Relaxed structures: Fm-3m Al(100) on Pm-3m Fe4N(100)

9 cells of Al(100) on 5 of Fe4N(100), with [01-1] along [012]; the film is strained by +0.4% and +0.4% in the plane and −0.4% along its normal. The learned potential PET-MAD placed the film on the substrate, for up to three pairs of terminations. DFT then relaxed up to 6 Å on each side of the interface, with the rest of the substrate held and the rest of the film rigid, and the same atoms of each slab alone.

The interface (Al54Fe80N20), relaxed in r2SCAN+rVV10:
154
Lattice="3.7894 7.5788 0 -7.5788 3.7894 0 0 0 38.4" pbc="T T F"
Fe -3.789 1.895 6.523
N -1.895 1.895 6.523
Fe 0 1.895 6.523
Fe -5.684 3.789 6.523
Fe -1.895 3.789 6.523
Fe 1.895 3.789 6.523
N -5.684 5.684 6.523
Fe -3.789 5.684 6.523
N -1.895 5.684 6.523
Fe 0 5.684 6.523
N 1.895 5.684 6.523
Fe -1.895 7.579 6.523
Fe 1.895 7.579 6.523
Fe -3.789 9.473 6.523
N -1.895 9.473 6.523
Fe 0 0 8.417
Fe -1.895 1.895 8.417
Fe -3.789 3.789 8.417
Fe 0 3.789 8.417
Fe -5.684 5.684 8.417
Fe -1.895 5.684 8.417
Fe 1.895 5.684 8.417
Fe -3.789 7.579 8.417
Fe 0 7.579 8.417
Fe -1.895 9.473 8.417
Fe -3.789 1.895 10.312
N -1.895 1.895 10.312
Fe 0 1.895 10.312
Fe -5.684 3.789 10.312
Fe -1.895 3.789 10.312
Fe 1.895 3.789 10.312
N -5.684 5.684 10.312
Fe -3.789 5.684 10.312
N -1.895 5.684 10.312
Fe 0 5.684 10.312
N 1.895 5.684 10.312
Fe -1.895 7.579 10.312
Fe 1.895 7.579 10.312
Fe -3.789 9.473 10.312
N -1.895 9.473 10.312
Fe 0 0 12.207
Fe -1.895 1.895 12.207
Fe -3.789 3.789 12.207
Fe 0 3.789 12.207
Fe -5.684 5.684 12.207
Fe -1.895 5.684 12.207
Fe 1.895 5.684 12.207
Fe -3.789 7.579 12.207
Fe 0 7.579 12.207
Fe -1.895 9.473 12.207
Fe -3.789 1.895 14.101
N -1.895 1.895 14.101
Fe 0 1.895 14.101
Fe -5.684 3.789 14.101
Fe -1.895 3.789 14.101
Fe 1.895 3.789 14.101
N -5.684 5.684 14.101
Fe -3.789 5.684 14.101
N -1.895 5.684 14.101
Fe 0 5.684 14.101
N 1.895 5.684 14.101
Fe -1.895 7.579 14.101
Fe 1.895 7.579 14.101
Fe -3.789 9.473 14.101
N -1.895 9.473 14.101
Fe 0.004 0.037 15.982
Fe -1.883 1.923 15.995
Fe -3.797 3.753 15.994
Fe 0.008 3.828 15.996
Fe -5.682 5.686 15.983
Fe -1.906 5.658 15.997
Fe 1.9 5.692 15.975
Fe -3.79 7.545 15.978
Fe 0.001 7.576 16.015
Fe -1.897 9.465 15.974
Fe -5.715 3.778 17.838
Fe -5.641 7.593 17.84
Fe -1.944 7.553 17.83
Fe 1.951 7.606 17.83
Fe -3.785 9.475 17.791
N -1.885 1.91 17.897
Fe 0.014 1.994 17.862
Fe -1.896 3.791 17.909
Fe -3.796 5.595 17.862
N -5.681 5.686 17.873
N -1.898 5.671 17.899
Fe 0.004 5.709 17.878
N 1.904 5.705 17.852
Fe 0.002 9.444 17.874
N -1.897 9.455 17.852
Fe 0.03 0.066 19.593
Fe -3.808 7.522 19.601
Fe 0.005 7.578 19.618
Fe -3.849 3.713 19.701
Fe 0.064 3.867 19.699
Fe 1.987 5.76 19.742
Fe -1.973 9.39 19.741
Fe -1.847 1.918 19.831
Fe -5.671 5.686 19.783
Fe -1.941 5.668 19.835
Al 0.182 2.002 21.538
Al -5.884 3.503 21.48
Al 0.002 5.857 21.489
Al 2.212 7.476 21.502
Al -2.208 7.687 21.516
Al -5.482 7.859 21.482
Al 0.008 9.301 21.491
Al -1.888 3.79 21.59
Al -3.965 5.572 21.555
Al -3.773 9.484 23.546
Al -1.408 1.842 23.688
Al -3.84 3.32 23.656
Al 0.081 4.269 23.656
Al -2.35 5.748 23.689
Al -6.388 4.49 23.827
Al -4.944 6.901 23.832
Al 1.221 6.872 23.822
Al -1.191 8.297 23.825
Al -1.878 3.797 25.637
Al 0.626 2.548 25.702
Al -4.382 5.046 25.701
Al 1.927 5.053 25.676
Al -0.622 6.307 25.706
Al -3.134 7.605 25.688
Al 3.168 7.569 25.686
Al 0.655 8.865 25.706
Al -1.895 10.121 25.675
Al -1.247 1.903 27.651
Al -3.773 3.166 27.651
Al -6.299 4.429 27.651
Al 0.016 4.429 27.651
Al -2.51 5.692 27.651
Al -5.036 6.955 27.651
Al 1.28 6.955 27.651
Al -1.247 8.218 27.651
Al -3.773 9.481 27.651
Al 0.648 2.534 29.658
Al -1.879 3.797 29.658
Al -4.405 5.061 29.658
Al 1.911 5.061 29.658
Al -0.616 6.324 29.658
Al -3.142 7.587 29.658
Al 3.174 7.587 29.658
Al 0.648 8.85 29.658
Al -1.879 10.113 29.658
Al -1.246 1.901 31.682
Al -3.772 3.164 31.682
Al -6.299 4.427 31.682
Al 0.017 4.427 31.682
Al -2.509 5.69 31.682
Al -5.035 6.953 31.682
Al 1.28 6.953 31.682
Al -1.246 8.217 31.682
Al -3.772 9.48 31.682

The strained slab of Fm-3m Al(100) alone (Al54), relaxed in r2SCAN+rVV10:
54
Lattice="3.7894 7.5788 0 -7.5788 3.7894 0 0 0 24" pbc="T T F"
Al 0.655 2.543 7.121
Al -1.871 3.806 7.121
Al -4.397 5.069 7.121
Al 1.919 5.069 7.121
Al -0.608 6.333 7.121
Al -3.134 7.596 7.121
Al 3.182 7.596 7.121
Al 0.655 8.859 7.121
Al -1.871 10.122 7.121
Al -1.239 1.912 9.063
Al -3.766 3.175 9.063
Al -6.292 4.438 9.063
Al 0.024 4.438 9.063
Al -2.502 5.701 9.063
Al -5.029 6.964 9.063
Al 1.287 6.964 9.063
Al -1.239 8.227 9.063
Al -3.765 9.49 9.063
Al 0.655 2.543 10.972
Al -1.871 3.806 10.972
Al -4.397 5.069 10.972
Al 1.919 5.069 10.972
Al -0.608 6.333 10.972
Al -3.134 7.596 10.972
Al 3.182 7.596 10.972
Al 0.655 8.859 10.972
Al -1.871 10.122 10.972
Al -1.24 1.912 13.007
Al -3.766 3.175 13.007
Al -6.292 4.438 13.007
Al 0.023 4.438 13.007
Al -2.503 5.701 13.007
Al -5.029 6.964 13.007
Al 1.287 6.964 13.007
Al -1.24 8.227 13.007
Al -3.766 9.491 13.007
Al 0.655 2.543 15.014
Al -1.871 3.807 15.014
Al -4.398 5.07 15.014
Al 1.918 5.07 15.014
Al -0.608 6.333 15.014
Al -3.135 7.596 15.014
Al 3.181 7.596 15.014
Al 0.655 8.859 15.014
Al -1.871 10.122 15.014
Al -1.239 1.91 17.037
Al -3.765 3.173 17.037
Al -6.292 4.436 17.037
Al 0.024 4.436 17.037
Al -2.502 5.699 17.037
Al -5.028 6.963 17.037
Al 1.287 6.963 17.037
Al -1.239 8.226 17.037
Al -3.765 9.489 17.037
